Relaxed surfaces of Hf3N2Hg2 (R-3m)

Miller indices refer to the conventional cell with roughly a = 3.2 Å, c = 36.8 Å. A slab's termination, or an adsorbate's site, needn't be the most stable one. Unless it was free, the lattice is the bulk crystal's, which may come from another functional.

A (0001) slab (3 Hf, 2 Hg and 2 N atoms), relaxed in r2SCAN:
7
Lattice="3.2247 0 0 -1.6124 2.7927 0 0 0 24.8469" pbc="T T F"
Hg 0 0 7.514
Hf 1.612 0.931 9.857
N 0 1.862 11.13
Hf 0 0 12.423
N 1.612 0.931 13.717
Hf 0 1.862 14.99
Hg 0 0 17.333
